Relaxed structures from a DFT study of interstitial H near the interface of SiO2 on 4H-SiC(1-100)

They can include metastable forms and reference structures, such as a clean host or a free molecule. Learned potentials proposed many of the starting structures, and made any amorphous part.

A periodic cell (C80H5O69Si112, charge +1), relaxed in r2SCAN:
266
Lattice="12.3112 0 0 0 10.0772 0 -0.1149 0.7693 25.09" pbc="T T T"
Si 7.625 5.174 0.183
Si 4.53 5.286 0.17
C 7.762 7.079 0.2
C 1.49 7.186 0.236
C 4.604 7.199 0.156
H 3.034 10.035 0.171
Si 10.75 5.149 0.346
Si 1.481 5.296 0.304
C 10.743 7.042 0.372
Si 6.162 7.781 1.047
Si 6.095 2.701 1.133
Si 3.028 2.789 1.117
C 9.153 4.548 1.128
C 6.076 4.585 1.052
Si 3.054 7.769 1.124
Si 9.183 2.704 1.222
Si 12.296 2.656 1.151
C 12.302 4.542 1.17
C 3.035 4.682 1.181
Si 9.213 7.766 1.193
Si 12.282 7.766 1.179
C 3.041 9.637 1.196
C 12.234 9.644 1.189
C 6.165 9.664 1.157
C 9.191 9.661 1.176
Si 1.497 0.202 2.035
Si 4.591 0.211 2.016
C 1.528 2.094 2.028
C 4.55 2.109 2.004
Si 7.662 0.198 2.083
Si 10.722 0.193 2.088
C 7.631 2.094 2.067
C 10.743 2.088 2.069
Si 6.107 5.226 2.868
Si 9.177 5.22 2.91
Si 12.281 5.208 2.941
Si 3.043 5.258 2.941
C 3.051 7.146 2.917
C 6.146 7.125 2.851
C 9.204 7.116 2.947
C 12.284 7.109 2.942
Si 1.511 2.715 3.809
Si 4.566 2.718 3.793
Si 7.645 2.714 3.823
Si 10.739 2.712 3.826
C 1.508 4.604 3.839
C 4.581 4.608 3.804
C 7.64 4.602 3.799
C 10.725 4.599 3.813
Si 7.66 7.744 3.805
Si 10.745 7.74 3.829
Si 1.51 7.755 3.818
Si 4.6 7.761 3.776
C 1.497 9.643 3.82
C 4.591 9.648 3.803
C 7.664 9.632 3.845
C 10.733 9.629 3.851
Si 3.043 0.192 4.693
Si 6.118 0.194 4.703
Si 9.199 0.19 4.725
Si 12.277 0.193 4.715
C 3.039 2.088 4.701
C 6.104 2.088 4.693
C 9.196 2.087 4.711
C 12.279 2.09 4.71
Si 1.5 5.235 5.608
Si 4.581 5.235 5.575
Si 7.648 5.235 5.576
Si 10.729 5.234 5.587
C 1.505 7.129 5.608
C 4.591 7.132 5.571
C 7.66 7.127 5.589
C 10.74 7.125 5.608
Si 3.035 2.713 6.467
Si 6.109 2.711 6.457
Si 9.194 2.716 6.475
Si 12.272 2.718 6.476
C 3.044 4.604 6.494
C 6.109 4.599 6.465
C 9.194 4.604 6.476
C 12.26 4.605 6.496
Si 3.052 7.75 6.476
Si 6.125 7.753 6.469
Si 9.2 7.753 6.482
Si 12.274 7.751 6.494
C 3.039 9.638 6.481
C 6.122 9.64 6.482
C 9.206 9.64 6.503
C 12.275 9.64 6.498
C 4.571 2.083 7.341
C 7.654 2.087 7.346
C 1.489 2.088 7.368
C 10.74 2.096 7.385
Si 1.5 10.269 7.372
Si 4.58 10.264 7.354
Si 7.663 10.27 7.365
Si 10.744 10.273 7.388
Si 6.108 5.231 8.228
Si 9.188 5.242 8.246
C 6.133 7.123 8.247
Si 3.047 5.232 8.274
Si 12.252 5.239 8.27
C 3.053 7.126 8.273
C 9.202 7.133 8.267
C 12.266 7.129 8.29
Si 1.491 2.715 9.125
Si 4.573 2.708 9.093
Si 7.644 2.716 9.102
Si 10.709 2.732 9.146
C 7.643 4.603 9.095
Si 4.613 7.736 9.146
Si 7.665 7.756 9.148
C 4.586 9.622 9.129
C 7.674 9.64 9.145
C 1.478 4.598 9.151
C 4.593 4.596 9.171
C 10.709 4.62 9.203
Si 1.507 7.75 9.151
Si 10.723 7.763 9.175
C 1.494 9.641 9.165
C 10.753 9.652 9.18
C 3.024 2.051 9.968
C 6.101 2.071 9.951
C 9.178 2.087 10.009
Si 3.054 10.226 10.021
Si 6.123 10.264 9.994
Si 9.207 10.278 10.044
C -0.033 2.108 10.097
Si -0.028 10.265 10.092
Si 7.628 5.247 10.838
Si 1.485 5.247 10.906
C 1.516 7.131 10.937
C 4.661 7.105 10.939
C 7.677 7.141 10.938
Si 4.64 5.214 10.98
Si 10.673 5.301 10.992
C 10.706 7.176 10.997
Si 3.042 2.705 11.673
Si 6.075 2.681 11.69
Si 12.029 2.883 11.749
Si 9.156 2.698 11.768
C 3.015 4.58 11.756
C 9.102 4.575 11.776
Si 3.115 7.681 11.787
Si -0.028 7.766 11.818
Si 6.173 7.797 11.84
C 3.094 9.553 11.801
C 6.143 9.671 11.764
C 9.224 9.704 11.843
C 6.199 4.55 11.854
C 12.234 4.684 11.91
Si 9.164 7.828 11.882
C -0.006 9.645 11.901
C 4.553 2.091 12.591
C 7.592 2.113 12.628
C 10.693 2.096 12.709
Si 4.611 10.27 12.661
Si 7.647 10.326 12.676
Si 1.61 10.109 12.75
Si 10.761 10.282 12.806
C 1.79 1.925 12.932
H 0.724 2.263 13.08
O 8.683 4.948 13.15
O 3.248 6.908 13.247
O -0.058 7.096 13.318
Si 7.137 4.449 13.527
Si 2.987 5.313 13.462
O 6.385 7.492 13.469
O 8.973 7.572 13.513
Si 0.063 5.503 13.634
H 10.631 2.539 13.713
O 7.302 2.831 13.872
H 4.629 9.833 14.072
O 2.366 2.291 14.175
Si 3.968 2.761 14.191
O 1.544 5.142 14.164
O 1.744 9.493 14.223
O 7.609 9.726 14.192
O 4.026 4.404 14.32
Si 7.654 8.096 14.351
O 10.861 9.838 14.377
O 11.375 5.098 14.825
O 6.579 5.075 14.866
O 4.554 2.141 15.528
Si 1.778 8.89 15.718
O 2.805 7.629 15.82
O 7.648 7.821 15.939
Si 11.204 9.398 15.919
O 0.232 8.473 16.012
Si 11.412 4.686 16.402
Si 6.192 5.146 16.437
O 11.075 3.102 16.461
O 5.158 6.391 16.535
O 9.946 8.684 16.598
O 2.325 10.058 16.715
O 11.552 0.613 16.798
Si 4.028 7.468 16.897
Si 4.339 2.826 16.987
O 3.037 3.785 17.064
O 0.571 4.904 17.081
O 7.614 5.237 17.131
O 4.647 8.981 17.113
O 5.583 3.825 17.156
O 10.279 5.487 17.204
Si 8.503 8.355 17.256
Si 11.74 2.029 17.48
O 0.986 2.397 17.712
Si 3.612 10.112 17.723
Si 1.618 3.887 17.819
O 4.223 1.523 17.941
Si 8.887 5.538 18.034
O 7.775 9.639 17.976
O 3.296 7.05 18.281
O 8.682 7.142 18.351
O 11.063 2.145 18.93
O 8.91 4.373 19.173
O 3.169 9.569 19.182
O 1.872 4.312 19.355
Si 8.04 10.209 19.513
Si 3.352 8.004 19.595
O 9.615 9.791 19.608
O 7.916 1.791 19.791
O 4.841 7.808 20.172
Si 8.586 3.249 20.335
O 11.711 8.152 20.338
Si 11.312 2.158 20.535
O 2.107 7.604 20.511
O 7.044 9.324 20.495
Si 10.694 9.371 20.737
Si 1.245 4.332 20.849
O 0.242 3.072 20.997
O 0.413 5.723 21.026
O 11.562 10.714 21.042
O 9.939 2.792 21.106
Si 0.619 7.332 21.073
Si 6.137 8.079 21.091
O 6.951 6.679 21.243
O 7.804 4.176 21.45
O 2.465 4.151 21.932
O 9.691 8.979 21.935
Si 7.815 5.648 22.166
O 9.255 6.429 22.356
O 0.607 7.881 22.581
O 5.514 8.345 22.554
Si 9.386 7.9 23.065
O 2.933 8.956 23.108
Si 2.752 4.511 23.483
Si 1.401 8.787 23.639
Si 4.47 8.933 23.614
O 7.315 5.472 23.713
O 0.765 10.302 23.68
O 4.951 10.503 23.74
O 4.099 5.425 23.752
O 7.639 0.905 23.855
O 10.489 0.876 23.885
O 1.462 5.421 23.897
O 8.009 8.252 23.901
H 10.692 5.497 24.028
O 10.659 8.139 24.048
Si 6.163 1.125 24.549
Si 11.98 1.04 24.556
Si 9.064 1.212 24.593
O 2.862 3.265 24.563
O 5.954 2.735 24.745
O -0.093 2.659 24.763
O 9.075 2.834 24.811

A periodic cell (C80H5O69Si112, net moment 1 μB), relaxed in r2SCAN:
266
Lattice="12.3112 0 0 0 10.0772 0 -0.1149 0.7693 25.09" pbc="T T T"
Si 7.624 5.166 0.187
Si 4.529 5.273 0.17
C 7.763 7.069 0.203
C 1.49 7.174 0.232
C 4.605 7.186 0.152
H 3.034 10.021 0.168
Si 10.75 5.137 0.346
Si 1.479 5.284 0.308
C 10.744 7.029 0.37
Si 6.163 7.768 1.049
Si 6.096 2.687 1.131
Si 3.028 2.776 1.117
C 9.153 4.535 1.126
C 6.075 4.572 1.051
Si 3.055 7.755 1.125
Si 12.296 2.643 1.151
Si 9.184 2.691 1.22
C 12.301 4.529 1.17
C 3.035 4.669 1.181
Si 9.215 7.754 1.196
Si 12.283 7.752 1.18
C 3.042 9.623 1.192
C 9.192 9.648 1.174
C 12.234 9.631 1.186
C 6.167 9.651 1.153
Si 1.498 0.187 2.035
Si 4.592 0.197 2.015
C 1.528 2.08 2.025
C 4.552 2.096 1.998
Si 7.663 0.184 2.083
Si 10.723 0.179 2.089
C 7.631 2.08 2.061
C 10.743 2.074 2.065
C 6.148 7.11 2.849
Si 3.044 5.243 2.944
Si 6.109 5.211 2.873
Si 9.18 5.205 2.914
Si 12.282 5.193 2.945
C 3.052 7.131 2.914
C 9.207 7.101 2.946
C 12.286 7.094 2.94
Si 1.513 2.699 3.81
Si 4.57 2.703 3.791
Si 7.646 2.699 3.821
Si 10.74 2.695 3.827
C 1.51 4.588 3.84
C 4.583 4.593 3.804
C 7.642 4.587 3.8
C 10.727 4.583 3.815
Si 1.512 7.739 3.821
Si 4.602 7.745 3.778
Si 7.662 7.728 3.808
Si 10.747 7.724 3.834
C 1.499 9.627 3.816
C 4.593 9.633 3.797
C 7.665 9.616 3.84
C 10.735 9.613 3.847
Si 3.047 0.175 4.692
Si 6.12 0.179 4.702
Si 9.2 0.172 4.726
Si 12.279 0.175 4.716
C 3.045 2.072 4.69
C 6.107 2.073 4.688
C 9.195 2.07 4.703
C 12.281 2.073 4.703
Si 1.502 5.217 5.617
Si 4.583 5.219 5.583
Si 7.654 5.218 5.585
Si 10.734 5.215 5.597
C 1.508 7.111 5.605
C 4.595 7.115 5.567
C 7.663 7.109 5.586
C 10.744 7.106 5.607
Si 3.045 2.698 6.46
Si 6.115 2.695 6.458
Si 9.195 2.697 6.473
Si 12.273 2.696 6.477
C 3.046 4.587 6.499
C 6.113 4.582 6.466
C 9.2 4.586 6.482
C 12.265 4.585 6.502
Si 3.056 7.731 6.479
Si 6.128 7.736 6.47
Si 9.203 7.732 6.488
Si 12.277 7.731 6.502
C 3.045 9.62 6.471
C 6.124 9.623 6.475
C 9.205 9.62 6.495
C 12.277 9.621 6.492
C 1.505 2.07 7.339
C 4.578 2.069 7.333
C 7.656 2.069 7.343
C 10.733 2.076 7.367
Si 1.507 10.249 7.369
Si 4.582 10.25 7.353
Si 7.664 10.252 7.364
Si 10.742 10.251 7.386
Si 6.113 5.214 8.236
C 6.137 7.107 8.242
Si 3.046 5.214 8.293
Si 9.203 5.218 8.268
Si 12.257 5.212 8.291
C 3.061 7.103 8.266
C 9.204 7.106 8.267
C 12.271 7.104 8.288
Si 1.505 2.701 9.11
Si 4.579 2.695 9.092
Si 7.653 2.696 9.11
C 7.649 4.583 9.096
Si 4.616 7.723 9.144
Si 7.669 7.737 9.15
C 1.508 9.603 9.144
C 4.587 9.608 9.121
C 7.672 9.621 9.136
Si 10.716 2.715 9.154
C 1.478 4.582 9.178
C 4.599 4.583 9.176
C 10.725 4.599 9.229
Si 1.516 7.721 9.152
Si 10.725 7.725 9.185
C 10.742 9.607 9.16
C -0.037 1.999 9.842
C 3.035 2.043 9.948
C 6.105 2.058 9.946
C 9.186 2.064 10.004
Si -0.029 10.235 10.048
Si 3.05 10.219 10.015
Si 6.122 10.252 9.989
Si 9.211 10.256 10.034
Si 7.645 5.226 10.843
C 1.518 7.117 10.936
C 4.66 7.107 10.932
C 7.678 7.122 10.935
Si 1.459 5.217 10.968
Si 4.638 5.212 10.991
C 10.721 7.14 11.007
Si 10.729 5.239 11.06
Si 3.011 2.699 11.66
Si 6.074 2.67 11.692
Si 9.211 2.673 11.769
C 3.023 4.584 11.774
C 9.119 4.55 11.775
Si 3.109 7.696 11.783
Si -0.018 7.792 11.8
Si 6.172 7.792 11.835
C 3.068 9.571 11.8
C 6.133 9.664 11.757
C 9.215 9.676 11.821
C 6.207 4.542 11.852
Si 9.174 7.803 11.873
C -0.019 9.661 11.855
C 12.249 4.704 12.053
C 4.54 2.09 12.577
C 7.606 2.106 12.604
Si 1.561 10.221 12.706
Si 4.593 10.277 12.651
Si 7.648 10.321 12.654
C 1.645 2.037 12.786
C 10.648 2.052 12.793
Si 10.752 10.269 12.775
Si -0.029 2.973 12.863
O 8.701 4.924 13.151
O 3.302 6.932 13.239
O -0.001 7.238 13.341
Si 7.154 4.429 13.517
Si 3.005 5.342 13.478
O 6.386 7.498 13.468
O 8.971 7.553 13.507
Si 0.098 5.656 13.708
H 10.28 2.273 13.811
O 7.316 2.814 13.866
O 2.292 2.368 14.083
H 4.623 9.827 14.059
Si 3.896 2.764 14.154
O 1.585 5.296 14.243
O 1.693 9.649 14.212
O 7.618 9.729 14.175
H 0.047 3.263 14.305
O 4.034 4.409 14.327
Si 7.662 8.101 14.336
O 10.827 9.742 14.331
O 6.615 5.092 14.85
O 11.392 5.409 14.942
O 4.453 2.136 15.51
Si 1.772 9.012 15.687
O 2.806 7.751 15.771
O 7.67 7.853 15.934
Si 11.185 9.449 15.89
O 0.244 8.579 16.051
Si 6.172 5.19 16.398
O 11.022 3.275 16.492
Si 11.4 4.853 16.462
O 5.138 6.443 16.471
O 11.481 0.76 16.644
O 9.96 8.748 16.656
O 2.337 10.148 16.714
Si 4.023 7.54 16.84
Si 4.304 2.867 16.949
O 3.013 3.836 17.056
O 5.555 3.861 17.091
O 4.659 9.04 17.095
O 0.559 5.013 17.162
O 7.568 5.297 17.152
O 10.258 5.611 17.298
Si 8.494 8.408 17.256
Si 11.689 2.126 17.419
O 0.936 2.474 17.679
Si 3.627 10.173 17.71
Si 1.603 3.946 17.819
O 4.23 1.586 17.946
O 7.753 9.696 17.965
Si 8.834 5.608 18.063
O 3.293 7.105 18.226
O 8.611 7.21 18.382
O 11.03 2.135 18.89
O 8.854 4.418 19.183
O 3.194 9.611 19.17
O 1.901 4.319 19.363
Si 8.011 10.234 19.507
Si 3.346 8.036 19.554
O 9.583 9.809 19.618
O 7.886 1.814 19.796
O 4.822 7.805 20.16
Si 8.56 3.273 20.328
O 11.693 8.166 20.337
Si 11.291 2.171 20.49
O 2.088 7.637 20.458
O 7.017 9.338 20.485
Si 10.674 9.386 20.732
Si 1.241 4.337 20.838
O 11.54 0.656 21.023
O 0.223 3.086 20.952
O 0.419 5.736 21.011
Si 0.616 7.347 21.049
O 9.928 2.817 21.073
Si 6.121 8.083 21.074
O 6.943 6.685 21.233
O 7.785 4.179 21.465
O 2.446 4.137 21.937
O 9.685 8.985 21.941
Si 7.801 5.657 22.165
O 9.245 6.431 22.35
O 5.505 8.338 22.543
O 0.618 7.879 22.564
Si 9.384 7.899 23.065
O 2.934 8.951 23.107
Si 2.743 4.5 23.484
Si 1.401 8.777 23.636
Si 4.471 8.922 23.613
O 7.305 5.481 23.712
O 0.762 10.291 23.675
O 4.953 10.492 23.737
O 4.093 5.413 23.75
O 7.64 0.895 23.852
O 10.489 0.865 23.883
O 1.455 5.411 23.899
O 8.008 8.246 23.904
H 10.691 5.487 24.027
O 10.661 8.127 24.044
Si 6.165 1.113 24.548
Si 11.98 1.028 24.556
Si 9.065 1.2 24.594
O 2.858 3.253 24.56
O 5.956 2.724 24.74
O -0.093 2.647 24.76
O 9.075 2.822 24.808

A periodic cell (C80H5O69Si112, net moment 1 μB), relaxed in r2SCAN:
266
Lattice="12.3112 0 0 0 10.0772 0 -0.1149 0.7693 25.09" pbc="T T T"
Si 7.631 5.168 0.186
Si 4.536 5.279 0.171
C 7.769 7.072 0.205
C 1.498 7.183 0.236
C 4.613 7.193 0.156
H 3.043 10.03 0.175
Si 1.487 5.293 0.311
Si 10.757 5.143 0.351
C 10.75 7.036 0.373
Si 6.103 2.693 1.138
Si 3.035 2.783 1.119
C 9.16 4.541 1.13
C 6.082 4.577 1.052
Si 3.063 7.763 1.13
Si 6.17 7.773 1.055
Si 9.191 2.697 1.229
Si 12.304 2.651 1.159
C -0.002 4.537 1.174
C 3.042 4.677 1.182
Si 9.221 7.759 1.2
Si 12.29 7.761 1.184
C 3.051 9.631 1.198
C 12.242 9.639 1.193
C 6.174 9.656 1.16
C 9.199 9.654 1.181
Si 1.507 0.195 2.042
Si 4.6 0.204 2.023
C 1.537 2.088 2.031
C 4.558 2.103 2.005
Si 7.67 0.19 2.091
Si 10.731 0.186 2.097
C 7.638 2.087 2.07
C 10.752 2.081 2.073
Si 6.116 5.218 2.875
Si 9.186 5.212 2.918
Si 12.291 5.201 2.949
Si 3.052 5.25 2.947
C 3.06 7.138 2.918
C 6.155 7.117 2.854
C 12.293 7.102 2.944
C 9.214 7.108 2.95
Si 1.522 2.706 3.817
Si 4.575 2.71 3.8
Si 7.653 2.705 3.831
Si 10.75 2.703 3.835
C 1.519 4.596 3.842
C 4.591 4.601 3.807
C 7.648 4.593 3.803
C 10.735 4.59 3.817
Si 1.521 7.747 3.825
Si 7.668 7.735 3.814
Si 10.754 7.731 3.838
Si 4.609 7.753 3.784
C 1.508 9.635 3.822
C 4.6 9.641 3.805
C 7.672 9.624 3.848
C 10.743 9.621 3.854
Si 3.054 0.184 4.702
Si 6.127 0.186 4.712
Si 9.208 0.18 4.732
Si 12.288 0.184 4.723
C -0.019 2.081 4.712
C 3.051 2.081 4.706
C 6.112 2.08 4.699
C 9.205 2.078 4.71
Si 1.512 5.225 5.618
Si 4.592 5.226 5.586
Si 7.66 5.224 5.588
Si 10.742 5.223 5.597
C 1.517 7.12 5.609
C 4.602 7.123 5.573
C 7.668 7.116 5.593
C 10.751 7.114 5.611
Si -0.025 2.704 6.488
Si 3.046 2.705 6.482
Si 6.119 2.702 6.472
Si 9.211 2.703 6.48
C 3.058 4.596 6.501
C 6.12 4.59 6.472
C 9.206 4.592 6.479
C 12.275 4.594 6.498
Si -0.026 7.741 6.503
Si 3.063 7.741 6.485
Si 6.134 7.744 6.479
Si 9.21 7.74 6.492
C -0.024 9.629 6.499
C 3.051 9.629 6.483
C 6.13 9.632 6.486
C 9.214 9.628 6.502
C 7.668 2.076 7.343
C 1.509 2.08 7.376
C 4.58 2.078 7.359
C 10.751 2.083 7.377
Si 1.513 10.262 7.382
Si 4.588 10.259 7.367
Si 7.673 10.259 7.372
Si 10.753 10.261 7.391
Si 6.121 5.221 8.243
Si 3.058 5.221 8.29
Si 9.209 5.224 8.26
Si 12.269 5.222 8.283
C -0.033 7.116 8.288
C 3.066 7.116 8.274
C 6.141 7.115 8.253
C 9.212 7.116 8.269
Si 4.577 2.703 9.126
Si 7.673 2.704 9.105
C 7.658 4.591 9.1
C 4.592 9.62 9.136
C 7.681 9.625 9.145
Si 1.499 2.695 9.155
Si 10.75 2.706 9.157
C 1.495 4.586 9.158
C 4.609 4.592 9.187
C 10.73 4.599 9.2
Si 1.517 7.744 9.154
Si 4.619 7.732 9.157
Si 7.676 7.742 9.156
Si 10.733 7.74 9.185
C 1.51 9.631 9.162
C 10.758 9.627 9.169
C 6.129 2.061 9.944
C 3.039 2.066 10.024
C 9.203 2.069 9.996
Si 3.06 10.244 10.035
Si 6.133 10.255 10
Si 9.22 10.263 10.04
C -0.031 2.087 10.07
Si -0.026 10.26 10.077
Si 1.492 5.231 10.923
Si 7.655 5.231 10.854
C 1.522 7.127 10.928
C 7.681 7.127 10.943
Si 4.655 5.215 11.002
Si 10.72 5.245 11.007
C 4.659 7.113 10.953
C 10.715 7.136 10.997
Si 6.118 2.67 11.675
Si 3.033 2.712 11.786
Si 9.225 2.672 11.762
C 3.04 4.599 11.777
C 9.13 4.55 11.769
Si 3.098 7.72 11.783
Si -0.025 7.751 11.81
Si 6.175 7.797 11.843
C 3.078 9.594 11.812
C 6.14 9.67 11.771
C 9.228 9.673 11.829
Si -0.045 2.723 11.865
C 6.227 4.537 11.874
C -0.047 4.628 11.913
Si 9.178 7.802 11.881
C -0.022 9.61 11.878
C 4.59 2.102 12.596
C 7.648 2.093 12.611
C 1.509 2.05 12.71
C 10.729 2.071 12.69
Si 1.552 10.22 12.697
Si 4.606 10.289 12.684
Si 7.665 10.307 12.664
Si 10.76 10.28 12.783
O 8.714 4.955 13.129
O 3.201 6.967 13.251
O -0.035 7.073 13.312
Si 2.994 5.366 13.453
O 6.379 7.485 13.473
O 8.975 7.559 13.518
Si 7.195 4.402 13.576
Si 0.065 5.473 13.6
H 10.679 2.478 13.709
O 7.538 2.789 13.899
O 1.453 2.381 14.133
H 4.637 9.824 14.085
Si 4.762 3.04 14.169
O 1.557 5.14 14.187
O 1.702 9.662 14.206
O 7.614 9.712 14.187
H 1.524 3.341 14.252
O 4.07 4.546 14.327
Si 7.654 8.08 14.347
O 10.808 9.825 14.359
O 11.368 5.065 14.789
O 6.837 5.151 14.949
O 4.114 2.17 15.375
Si 1.72 8.975 15.658
O 2.751 7.716 15.755
O 7.638 7.812 15.946
Si 11.168 9.413 15.888
O 0.197 8.495 15.956
Si 11.258 4.676 16.357
Si 6.109 5.203 16.4
O 5.08 6.456 16.396
O 10.964 3.088 16.462
O 9.933 8.687 16.601
O 2.221 10.085 16.74
O 11.509 0.612 16.801
Si 4.093 2.887 16.832
Si 3.981 7.549 16.81
O 5.409 3.817 16.864
O 2.874 3.928 17.031
O 10.004 5.44 17.013
O 4.593 9.065 17.04
O 0.354 4.951 17.156
Si 8.494 8.36 17.251
Si 11.674 2.035 17.465
O 7.298 5.293 17.451
O 0.909 2.448 17.695
Si 3.545 10.174 17.679
O 4.081 1.619 17.846
Si 1.475 3.962 17.823
Si 8.757 5.545 18.044
O 7.763 9.646 17.973
O 3.295 7.118 18.218
O 8.686 7.16 18.361
O 11.027 2.142 18.936
O 8.934 4.376 19.173
O 3.196 9.621 19.166
O 1.795 4.355 19.355
Si 3.349 8.045 19.549
Si 8.023 10.217 19.506
O 9.598 9.804 19.617
O 7.897 1.8 19.784
O 4.824 7.816 20.157
Si 8.574 3.256 20.328
O 11.7 8.168 20.336
Si 11.287 2.165 20.536
O 2.091 7.633 20.453
O 7.027 9.332 20.489
Si 10.68 9.383 20.739
Si 1.209 4.353 20.863
O 11.549 0.647 21.048
O 0.206 3.093 21.009
O 9.912 2.789 21.118
O 0.399 5.753 21.055
Si 0.62 7.36 21.059
Si 6.122 8.082 21.076
O 6.941 6.685 21.233
O 7.786 4.186 21.439
O 2.444 4.156 21.93
O 9.685 8.983 21.941
Si 7.805 5.656 22.16
O 9.247 6.432 22.347
O 5.507 8.339 22.544
O 0.625 7.909 22.567
Si 9.385 7.898 23.067
O 2.943 8.963 23.112
Si 2.748 4.511 23.482
Si 1.412 8.795 23.644
Si 4.48 8.929 23.618
O 4.098 5.422 23.749
O 7.314 5.477 23.71
O 0.778 10.31 23.687
O 4.966 10.497 23.74
O 7.65 0.9 23.859
O 10.499 0.871 23.891
O 1.461 5.423 23.9
O 8.01 8.248 23.905
H 10.698 5.494 24.031
O 10.663 8.128 24.046
Si 11.989 1.039 24.565
Si 6.175 1.119 24.556
Si 9.074 1.206 24.602
O 2.863 3.264 24.56
O 5.963 2.729 24.747
O -0.087 2.658 24.767
O 9.083 2.828 24.816
